Relaxed structures from a DFT study of the coincidence interface of B20 CoSi(001) with O-terminated α-quartz SiO2(0001)

They can include metastable forms and reference structures, such as a clean host or a free molecule. Learned potentials proposed many of the starting structures, and made any amorphous part.

A slab (Co65O84Si100), relaxed in r2SCAN with the first 21 atoms held:
249
Lattice="8.7644 0 0 -4.3822 17.5288 0 0 0 31.2705" pbc="T T F"
Si 1.695 1.97 24.104
Si 6.077 4.474 24.104
Si 1.695 6.979 24.104
Si 6.077 9.483 24.104
Si 1.695 11.987 24.104
Si -2.687 14.491 24.104
Si 1.695 16.995 24.104
O 1.939 0.484 24.743
O 6.322 2.988 24.743
O 1.939 5.492 24.743
O 6.322 7.996 24.743
O 1.939 10.5 24.743
O -2.443 13.004 24.743
O 1.939 15.508 24.743
O 5.561 0.484 25.271
O 1.179 2.988 25.271
O 5.561 5.492 25.271
O 1.179 7.996 25.271
O 5.561 10.5 25.271
O 1.179 13.004 25.271
O -3.204 15.508 25.271
Si 1.615 2.831 6.601
Si 6.001 2.826 6.609
Co 0.806 5.043 6.647
Co 5.188 5.039 6.648
Si 1.612 7.234 6.614
Si 5.992 7.232 6.609
Si -2.77 15.975 6.637
Co 0.805 0.645 6.659
Co 5.192 0.639 6.677
Co 0.805 9.439 6.689
Co 5.183 9.439 6.684
Si -2.77 11.613 6.655
Si 1.616 11.619 6.668
Co 0.805 13.8 6.716
Co 5.181 13.798 6.701
Si 1.619 15.974 6.659
Si 3.002 0.708 7.229
Si 7.385 0.708 7.247
Si 3.001 5.103 7.209
Si 7.382 5.1 7.214
Si -1.384 9.496 7.244
Si 2.998 9.499 7.248
Si -1.384 13.865 7.265
Si 2.996 13.863 7.28
Co -0.535 2.864 7.442
Co 3.847 2.865 7.434
Co -0.54 7.262 7.442
Co 3.839 7.262 7.449
Co -0.541 11.642 7.498
Co 3.839 11.645 7.512
Co -0.533 16.009 7.49
Co 3.84 16.011 7.496
Si 0.833 1.552 8.746
Co 1.709 3.786 8.713
Co 6.093 3.773 8.726
Si 0.827 5.941 8.736
Si 5.203 5.93 8.729
Co 1.715 8.17 8.742
Co 6.082 8.166 8.732
Co -2.674 16.932 8.743
Si 5.212 1.547 8.751
Si 0.833 10.333 8.787
Si 5.209 10.324 8.784
Co -2.662 12.548 8.781
Co 1.718 12.547 8.805
Si -3.558 14.702 8.783
Si 0.834 14.703 8.804
Co 1.721 16.925 8.779
Si -0.536 3.758 9.537
Si 3.84 3.759 9.53
Si -0.545 8.146 9.544
Co 2.97 1.602 9.599
Co 7.348 1.611 9.615
Co -1.428 5.977 9.581
Co 2.957 6.003 9.605
Si 3.842 8.143 9.562
Si -0.522 12.505 9.632
Si 3.829 12.529 9.627
Co -1.421 14.736 9.638
Si -0.551 16.918 9.589
Si 3.843 16.901 9.606
Co -1.416 10.382 9.654
Co 2.947 10.398 9.665
Co 2.951 14.773 9.684
Co 0.766 0.706 10.895
Co 5.201 0.686 10.89
Si 1.677 2.917 10.929
Co 0.786 5.072 10.887
Co 5.161 5.067 10.876
Si 6.015 7.301 10.919
Co 0.773 9.441 10.89
Co 5.131 9.449 10.922
Co 0.816 13.816 10.931
Co 5.135 13.857 10.918
Si -2.729 16.09 10.945
Si 6.023 2.887 10.98
Si 1.664 7.316 10.981
Si -2.717 11.694 10.98
Si 1.671 16.081 11.11
Si 1.667 11.649 11.203
Co 3.874 2.921 11.74
Si 3.021 5.106 11.726
Si 7.388 5.12 11.733
Co -0.507 7.238 11.724
Si 2.975 9.463 11.742
Si 7.398 0.791 11.818
Co -0.456 2.898 11.761
Co 3.89 7.265 11.845
Si -1.318 9.54 11.803
Co 3.925 11.707 11.85
Si -1.286 13.883 11.788
Co -0.529 16.083 11.751
Si 3.152 0.809 11.87
Co -0.451 11.683 11.921
Si 2.99 13.924 11.869
Co 3.935 16.038 11.859
Co 6.095 3.795 13.035
Co 6.049 8.137 12.993
Co -2.701 12.582 13.005
Co -2.601 17.021 12.97
Co 1.696 3.799 13.098
Si 0.916 1.582 13.224
Si 5.239 5.897 13.202
Si 0.819 6.011 13.176
Co 1.708 8.166 13.213
Co 0.887 14.925 13.194
Co 1.952 17.002 13.243
Si 5.231 10.302 13.263
Si -3.5 14.708 13.296
Co 4.955 1.469 13.426
Co 1.736 12.707 13.365
Co 2.935 10.422 13.689
Si -0.498 3.863 13.814
Si -0.54 8.166 13.779
Co -1.376 14.819 13.754
Co 7.52 1.743 13.892
Si 3.96 3.698 13.871
Co 2.948 5.939 13.855
Co -1.393 10.289 13.876
Co -1.304 6.054 13.966
Si 3.918 8.289 13.996
Co 3.174 14.884 13.958
Si -0.453 16.989 14.049
Si 3.988 12.578 14.102
Si -0.757 12.597 14.19
Si 4.151 17.04 14.176
Si 1.498 9.54 15.096
Si 1.923 4.501 15.203
Si 1.356 14.12 15.194
Si 5.668 1.593 15.381
O 4.095 7.727 15.55
O 0.016 10.073 15.601
O -0.906 16.61 15.618
O 4.346 12.413 15.712
O 3.269 3.663 15.797
O -1.298 6.12 15.789
O -1.187 12.227 15.784
O -4.273 17.145 15.807
O 7.22 1.537 15.933
O 2.812 14.442 15.981
O 0.866 4.648 16.399
O 0.335 14.443 16.403
O 2.225 9.257 16.524
O 4.869 1.919 16.725
Si -0.611 11.073 16.782
Si 8.297 0.68 16.89
Si 3.789 13.419 16.871
Si -0.375 15.806 16.942
Si -0.347 5.649 16.973
Si 3.541 8.387 16.957
Si 4.007 3.19 17.226
O 0.617 1.724 17.449
O 4.915 14.329 17.525
O 4.661 9.326 17.593
O -1.672 10.206 17.593
O 0.697 16.801 17.595
O 4.959 4.389 17.655
O 0.433 6.878 17.671
O 0.531 11.71 17.674
O 3.043 7.229 17.943
O 2.962 12.579 17.941
O -1.513 15.341 17.945
O -1.192 4.786 18.033
O 3.147 17.494 18.085
O 2.915 2.703 18.243
Si 5.922 9.625 18.58
Si -2.752 14.614 18.696
Si 1.552 2 18.777
Si 6.162 4.525 18.777
Si 1.654 6.938 18.758
Si 1.692 11.997 18.772
Si 1.775 16.991 18.802
O 6.346 8.261 19.322
O 1.885 0.577 19.415
O 1.84 5.485 19.402
O -2.36 13.21 19.367
O 6.269 3.088 19.469
O 2.066 10.606 19.461
O 2.016 15.556 19.454
O 5.54 10.762 19.632
O 5.748 5.734 19.724
O 5.632 0.577 19.816
O 0.925 3.046 19.811
O 1.322 8.111 19.787
O 1.184 13.103 19.806
O -3.314 15.642 19.783
Si 5.927 7.164 20.474
Si -2.878 12.109 20.472
Si 5.843 1.992 20.594
Si 1.356 4.44 20.558
Si 1.529 9.524 20.562
Si 1.472 14.504 20.579
Si -2.963 17.028 20.555
O 4.508 7.557 21.125
O 4.504 12.577 21.142
O 4.434 2.422 21.217
O 0.013 5.011 21.212
O 0.113 10 21.151
O 0.073 15.02 21.167
O -4.338 17.527 21.206
O 2.604 4.256 21.549
O -1.652 7.029 21.545
O -1.683 11.87 21.507
O 7.039 1.892 21.647
O -1.735 16.868 21.569
O 2.679 9.386 21.656
O 2.641 14.363 21.654
Si 3.767 3.418 22.331
Si -0.623 6.029 22.319
Si 3.806 8.433 22.327
Si -0.587 10.953 22.292
Si 3.797 13.451 22.336
Si -0.602 15.968 22.319
Si 8.162 0.959 22.356
O 0.577 1.901 22.901
O 4.932 4.371 22.899
O 0.574 6.922 22.903
O 4.953 9.385 22.915
O 0.568 11.896 22.898
O 4.943 14.412 22.917
O 0.568 16.91 22.897
O 7.45 0.024 23.438
O 3.072 2.513 23.446
O 7.386 5.115 23.39
O 3.079 7.473 23.383
O -1.338 10.043 23.374
O 3.08 12.492 23.399
O -1.323 15.04 23.404

A slab (Co69O84Si104), relaxed in r2SCAN with the first 21 atoms held:
257
Lattice="8.7644 0 0 -4.3822 17.5288 0 0 0 31.2705" pbc="T T F"
Si 1.695 1.97 24.104
Si 6.077 4.474 24.104
Si 1.695 6.979 24.104
Si 6.077 9.483 24.104
Si 1.695 11.987 24.104
Si -2.687 14.491 24.104
Si 1.695 16.995 24.104
O 1.939 0.484 24.743
O 6.322 2.988 24.743
O 1.939 5.492 24.743
O 6.322 7.996 24.743
O 1.939 10.5 24.743
O -2.443 13.004 24.743
O 1.939 15.508 24.743
O 5.561 0.484 25.271
O 1.179 2.988 25.271
O 5.561 5.492 25.271
O 1.179 7.996 25.271
O 5.561 10.5 25.271
O 1.179 13.004 25.271
O -3.204 15.508 25.271
Si 0.248 2.129 5.784
Si 4.633 2.128 5.78
Co -0.561 4.326 5.821
Co 3.824 4.326 5.82
Si 0.247 6.51 5.769
Si 4.63 6.512 5.768
Co -0.558 8.718 5.817
Co 3.825 8.719 5.818
Si 0.251 10.904 5.783
Si 4.634 10.906 5.785
Co -0.555 13.101 5.836
Co 3.826 13.102 5.836
Si 0.255 15.28 5.789
Si 4.635 15.281 5.79
Co -0.556 17.476 5.83
Co 3.823 17.477 5.83
Si 1.637 0.009 6.396
Si 6.02 0.01 6.399
Si 1.634 4.387 6.388
Si 6.017 4.39 6.391
Si 1.638 8.781 6.385
Si 6.019 8.782 6.389
Si -2.744 13.165 6.406
Si 1.64 13.164 6.405
Co 2.478 2.16 6.613
Co 6.859 2.161 6.625
Co 2.478 6.543 6.6
Co 6.859 6.544 6.606
Co -1.903 10.938 6.621
Co 2.48 10.936 6.62
Co -1.898 15.312 6.627
Co 2.483 15.312 6.632
Si 3.847 0.849 7.917
Si 8.222 0.847 7.92
Co 0.336 3.072 7.905
Co 4.728 3.072 7.902
Si -0.545 5.222 7.907
Si 3.846 5.226 7.903
Co 0.338 7.457 7.885
Co 4.722 7.455 7.888
Si -0.542 9.616 7.904
Si 3.846 9.617 7.908
Co 0.347 11.844 7.91
Co 4.726 11.845 7.912
Si -0.533 13.999 7.928
Si 3.849 13.996 7.931
Co -4.04 16.226 7.91
Co 0.35 16.227 7.911
Si 2.475 3.044 8.715
Si 6.854 3.05 8.737
Si 2.477 7.429 8.701
Si 6.85 7.438 8.704
Si -1.904 11.828 8.731
Si 2.486 11.819 8.737
Si -1.902 16.207 8.723
Si 2.48 16.203 8.738
Co 1.59 0.905 8.78
Co 5.979 0.909 8.795
Co 1.593 5.277 8.764
Co 5.979 5.283 8.776
Co 1.593 9.673 8.768
Co 5.97 9.681 8.776
Co -2.785 14.053 8.797
Co 1.602 14.054 8.794
Co 3.79 4.359 10.047
Co 3.791 8.746 10.043
Co -0.614 8.752 10.041
Si 0.264 2.209 10.13
Si 4.666 2.216 10.137
Co -0.601 4.368 10.076
Si 0.277 6.603 10.08
Si 4.656 6.592 10.108
Si 0.282 10.977 10.124
Co -0.584 13.144 10.08
Co 3.808 13.142 10.092
Si 0.311 15.389 10.134
Si 4.67 15.387 10.132
Co -0.588 17.525 10.058
Co 3.78 17.525 10.076
Si 4.672 10.997 10.162
Si 1.653 0.048 10.93
Si 1.67 4.409 10.907
Co 2.534 6.525 10.941
Si 1.659 8.786 10.876
Si 6.026 8.815 10.911
Si 1.685 13.18 10.929
Co -1.845 15.349 10.943
Si 6.048 0.059 10.962
Co 2.529 2.154 10.964
Co 6.9 2.192 11.014
Si 6.03 4.441 10.953
Co 6.892 6.563 10.96
Co 2.535 10.934 10.985
Co -1.85 10.971 10.952
Si -2.71 13.206 10.979
Co 2.543 15.361 11.006
Co 0.375 3.108 12.211
Co 4.689 3.145 12.225
Co 0.322 7.488 12.157
Co 4.667 7.483 12.199
Co 0.345 11.86 12.221
Co -4.063 16.296 12.241
Co 0.352 16.284 12.249
Si -0.495 5.328 12.311
Co 4.753 11.895 12.305
Si -0.492 14.066 12.338
Si 3.853 9.621 12.439
Si 3.917 14.085 12.397
Si 3.857 0.894 12.513
Si 8.229 0.891 12.514
Si 3.877 5.273 12.502
Si -0.532 9.622 12.452
Si 2.458 7.494 13.042
Si 6.868 7.575 13.034
Co 1.647 9.647 13.043
Co 6.032 9.663 13.004
Co 1.672 14.077 13.041
Si -1.874 16.282 13.027
Si 2.494 3.093 13.073
Co 1.688 5.335 13.132
Si -1.821 11.767 13.112
Co -2.685 14.146 13.147
Co 1.687 0.952 13.152
Co 5.998 1.006 13.159
Si 6.793 3.114 13.163
Co 6.015 5.464 13.249
Si 2.406 11.751 13.187
Si 2.465 16.339 13.249
Co -0.598 4.387 14.22
Co 3.562 13.103 14.371
Co -0.646 13.343 14.426
Co -2.786 12.489 14.911
Co 1.489 15.062 14.971
Si 1.565 0.179 15.144
Si 1.545 9.684 15.134
Si 5.784 1.652 15.192
Si 1.668 4.937 15.185
Si 5.768 6.409 15.18
O -0.207 14.916 15.658
O 4.495 2.389 15.837
O 4.5 7.237 15.766
O 2.843 14.157 15.793
O 4.417 12.301 15.856
O -4.231 17.514 15.902
O 0.198 4.989 15.967
O 0.29 10.188 15.969
O -1.365 12.286 16.038
O 2.664 9.102 16.114
O -1.678 17.054 16.079
O 2.735 4.314 16.19
O 6.935 1.707 16.327
O 6.95 6.677 16.274
Si -0.708 15.946 16.82
Si 3.78 8.208 16.887
Si -0.62 11.159 16.938
Si 3.745 13.373 16.934
Si 8.12 0.844 17.044
Si 3.804 3.348 16.965
Si -0.648 5.896 17.089
O 0.559 16.772 17.42
O 4.921 4.324 17.58
O 4.814 9.214 17.554
O 4.818 14.369 17.575
O 0.432 1.863 17.666
O 0.423 6.918 17.679
O -1.559 10.152 17.76
O 0.393 11.992 17.844
O 3.011 7.264 17.924
O 2.991 2.438 17.995
O 2.927 12.558 18.024
O -1.48 15.134 17.954
O 7.459 4.856 18.093
O 3.046 17.353 18.057
Si 5.989 9.532 18.642
Si -2.778 14.52 18.712
Si 1.607 16.914 18.691
Si 1.641 1.945 18.775
Si 6.035 4.457 18.783
Si 1.661 6.936 18.767
Si 1.648 12.002 18.858
O 1.903 0.473 19.341
O 1.843 5.456 19.343
O 6.373 8.129 19.34
O -2.458 13.07 19.315
O 1.798 15.467 19.339
O 6.227 3.011 19.418
O 1.957 10.509 19.351
O 5.498 0.519 19.714
O 5.58 5.642 19.747
O 5.5 10.619 19.71
O -3.248 15.553 19.835
O 1.209 2.997 19.888
O 1.311 8.039 19.854
O 1.286 12.993 20.049
Si 5.792 1.903 20.54
Si 5.886 7.063 20.497
Si -2.929 12.016 20.484
Si -2.925 16.977 20.546
Si 1.459 4.448 20.576
Si 1.509 9.496 20.556
Si 1.472 14.495 20.619
O 4.499 7.544 21.143
O 4.468 12.538 21.147
O 4.42 2.398 21.202
O 0.085 4.948 21.222
O 0.108 9.98 21.165
O 0.082 14.97 21.247
O -4.289 17.494 21.198
O 7.024 1.773 21.546
O -1.667 6.883 21.524
O -1.706 11.838 21.502
O 2.714 4.375 21.562
O 2.702 9.417 21.61
O 2.732 14.5 21.605
O -1.693 16.873 21.558
Si 8.171 0.921 22.332
Si 3.797 3.422 22.323
Si -0.591 5.957 22.325
Si 3.802 8.455 22.322
Si -0.594 10.944 22.298
Si 3.799 13.487 22.31
Si -0.592 15.971 22.347
O 0.557 1.889 22.902
O 4.979 4.355 22.875
O 0.572 6.9 22.896
O 4.955 9.397 22.909
O 0.551 11.889 22.91
O 4.98 14.402 22.89
O 0.576 16.931 22.893
O 7.454 0.007 23.428
O 3.052 2.532 23.415
O 7.427 5.058 23.41
O 3.061 7.506 23.375
O -1.334 10.027 23.379
O 3.036 12.554 23.364
O -1.319 15.071 23.446

A slab (Co69O84Si104), relaxed in r2SCAN with the first 21 atoms held:
257
Lattice="8.7644 0 0 -4.3822 17.5288 0 0 0 31.2705" pbc="T T F"
Si 1.695 1.97 24.104
Si 6.077 4.474 24.104
Si 1.695 6.979 24.104
Si 6.077 9.483 24.104
Si 1.695 11.987 24.104
Si -2.687 14.491 24.104
Si 1.695 16.995 24.104
O 1.939 0.484 24.743
O 6.322 2.988 24.743
O 1.939 5.492 24.743
O 6.322 7.996 24.743
O 1.939 10.5 24.743
O -2.443 13.004 24.743
O 1.939 15.508 24.743
O 5.561 0.484 25.271
O 1.179 2.988 25.271
O 5.561 5.492 25.271
O 1.179 7.996 25.271
O 5.561 10.5 25.271
O 1.179 13.004 25.271
O -3.204 15.508 25.271
Si 0.207 2.158 5.776
Si 4.591 2.158 5.774
Co -0.602 4.355 5.812
Co 3.782 4.356 5.809
Si 0.207 6.54 5.759
Si 4.59 6.542 5.756
Co -0.598 8.749 5.809
Co 3.785 8.751 5.808
Si 0.212 10.934 5.777
Si 4.595 10.937 5.776
Co -0.594 13.132 5.829
Co 3.788 13.134 5.829
Si 0.215 15.312 5.783
Si 4.596 15.313 5.784
Co -0.598 17.508 5.825
Co 3.783 17.508 5.825
Si 1.596 0.04 6.391
Si 5.979 0.041 6.392
Si 1.594 4.418 6.379
Si 5.975 4.419 6.379
Si 1.598 8.811 6.378
Si 5.98 8.813 6.378
Si -2.782 13.195 6.399
Si 1.601 13.195 6.399
Co 2.436 2.19 6.61
Co 6.819 2.191 6.615
Co 2.437 6.575 6.588
Co 6.819 6.575 6.593
Co -1.942 10.968 6.614
Co 2.441 10.967 6.612
Co -1.938 15.343 6.622
Co 2.444 15.343 6.625
Si 3.806 0.882 7.913
Si 8.184 0.88 7.915
Co 0.299 3.104 7.897
Co 4.684 3.103 7.896
Si -0.584 5.254 7.896
Si 3.802 5.257 7.891
Co 0.297 7.484 7.878
Co 4.684 7.487 7.875
Si -0.582 9.642 7.899
Si 3.807 9.647 7.898
Co 0.307 11.874 7.902
Co 4.688 11.875 7.905
Si -0.573 14.029 7.92
Si 3.81 14.026 7.923
Co 0.31 16.259 7.905
Co 4.684 16.258 7.904
Si 2.435 3.074 8.715
Si 6.811 3.081 8.721
Si 2.434 7.459 8.687
Si 6.813 7.466 8.695
Si 2.446 11.847 8.728
Si -1.943 11.857 8.724
Si -1.943 16.241 8.718
Si 2.442 16.235 8.731
Co 1.55 0.939 8.783
Co 5.938 0.94 8.785
Co 1.551 5.307 8.757
Co 5.937 5.317 8.757
Co 1.553 9.702 8.76
Co 5.932 9.708 8.767
Co -2.823 14.084 8.791
Co 1.562 14.083 8.785
Co 3.742 4.396 10.033
Co -0.65 8.772 10.041
Co 3.748 8.774 10.03
Co 3.757 0.03 10.056
Co 8.132 0.035 10.074
Si 0.233 2.258 10.13
Si 4.628 2.254 10.14
Co -0.656 4.394 10.052
Si 0.227 6.614 10.089
Si 4.619 6.624 10.093
Si 0.242 11.002 10.116
Co -0.623 13.174 10.073
Co 3.771 13.169 10.081
Si 0.268 15.418 10.125
Si 4.631 15.416 10.118
Si 4.633 11.023 10.151
Si 1.627 0.093 10.944
Si 6.004 0.092 10.942
Si 1.612 4.447 10.909
Si 5.981 4.477 10.928
Co 2.49 6.563 10.916
Co 6.858 6.586 10.947
Si 1.615 8.81 10.872
Si 5.991 8.842 10.901
Co -1.887 10.994 10.943
Si 1.645 13.203 10.916
Co -1.884 15.385 10.944
Co 2.492 2.196 10.971
Co 6.856 2.242 11.003
Co 2.495 10.96 10.975
Si -2.746 13.235 10.972
Co 2.499 15.383 10.986
Co 0.258 3.178 12.217
Co 4.654 3.187 12.235
Co 0.278 7.501 12.166
Co 4.624 7.521 12.178
Co 0.309 11.884 12.213
Co 0.307 16.32 12.236
Co 4.672 16.31 12.225
Co 4.719 11.918 12.292
Si -0.53 14.095 12.328
Si 8.184 0.867 12.398
Si -0.568 9.642 12.449
Si 3.816 9.651 12.429
Si 3.879 14.103 12.377
Si 3.819 0.941 12.51
Si -0.582 5.335 12.482
Si 3.811 5.311 12.467
Si 2.433 3.17 13.049
Si 2.423 7.525 13.027
Si 6.831 7.589 13.017
Co 1.61 9.677 13.034
Co 5.998 9.683 12.999
Co 1.636 14.092 13.027
Si -1.916 16.316 13.036
Co 5.984 1.032 13.129
Co 1.641 5.389 13.098
Si -1.857 11.789 13.1
Co -2.72 14.167 13.143
Co 1.622 1.025 13.2
Si 6.784 3.332 13.162
Co 5.958 5.486 13.152
Si 2.372 11.777 13.18
Si 2.419 16.327 13.224
Co 8.109 2.011 14.283
Co 3.547 13.124 14.356
Co -0.661 13.351 14.41
Co -2.799 12.5 14.911
Co 1.471 15.054 14.972
Si 1.648 4.891 15.145
Si 5.773 6.343 15.143
Si 1.558 9.692 15.129
Si 1.576 0.163 15.165
Si 5.818 1.635 15.152
O -0.216 14.909 15.662
O 4.559 7.209 15.781
O 4.398 12.309 15.842
O 2.844 14.181 15.78
O 4.668 2.356 15.993
O 2.864 4.267 15.997
O 2.699 9.061 16.049
O 0.354 10.22 16.02
O -1.36 12.275 16.013
O -1.568 17.129 16.033
O -4.125 17.291 16.034
O 7.197 1.619 16.089
O 0.321 4.814 16.055
O 7.013 6.502 16.175
Si -0.705 15.962 16.808
Si 3.787 8.173 16.869
Si -0.632 11.16 16.942
Si 3.713 13.366 16.925
Si 3.844 3.388 16.958
Si -0.587 5.761 17.037
Si 8.218 0.742 17.062
O 0.563 16.751 17.446
O 4.905 4.412 17.589
O 4.779 9.194 17.575
O 4.769 14.348 17.608
O 0.489 1.807 17.656
O 0.39 6.872 17.655
O -1.592 10.127 17.706
O 2.981 7.232 17.878
O 0.305 12.005 17.917
O -1.54 15.172 17.91
O 2.991 2.516 17.988
O 2.856 12.54 17.972
O 7.475 4.791 18.088
O 2.997 17.408 18.084
Si 5.975 9.532 18.631
Si 1.631 6.921 18.731
Si -2.805 14.542 18.71
Si 1.582 16.911 18.727
Si 1.677 1.963 18.781
Si 6.042 4.462 18.781
Si 1.611 11.999 18.865
O 1.838 5.454 19.337
O 1.942 10.507 19.343
O -2.446 13.111 19.335
O 1.969 0.501 19.362
O 6.166 2.987 19.377
O 6.371 8.146 19.352
O 1.818 15.466 19.359
O 5.509 10.65 19.678
O 5.464 0.501 19.756
O 5.632 5.638 19.772
O 1.295 8.037 19.812
O -3.265 15.597 19.816
O 1.193 3.003 19.883
O 1.308 12.992 20.069
Si 5.769 1.907 20.541
Si 5.902 7.073 20.506
Si 1.502 9.48 20.538
Si -2.921 12.032 20.479
Si -2.915 17.004 20.547
Si 1.447 4.456 20.572
Si 1.479 14.494 20.637
O 4.505 7.531 21.149
O 4.472 12.543 21.145
O 0.097 0.009 21.174
O 4.404 2.408 21.208
O 0.072 4.957 21.216
O 0.108 9.967 21.165
O 0.082 14.975 21.246
O 7.018 1.8 21.533
O -1.658 6.914 21.543
O -1.7 11.834 21.495
O 2.698 4.38 21.566
O 2.7 9.393 21.587
O 2.733 14.506 21.628
O -1.706 16.865 21.578
Si 8.163 0.942 22.322
Si 3.787 3.435 22.328
Si -0.592 5.964 22.327
Si 3.803 8.448 22.319
Si -0.59 10.937 22.294
Si 3.803 13.484 22.316
Si -0.593 15.967 22.355
O 0.55 1.9 22.906
O 4.972 4.362 22.878
O 0.579 6.899 22.895
O 4.951 9.397 22.908
O 0.554 11.884 22.907
O 4.985 14.402 22.888
O 0.57 16.931 22.898
O 7.443 0.014 23.404
O 3.05 2.538 23.421
O 7.424 5.06 23.408
O 3.062 7.507 23.379
O -1.335 10.028 23.378
O 3.041 12.548 23.366
O -1.312 15.061 23.452
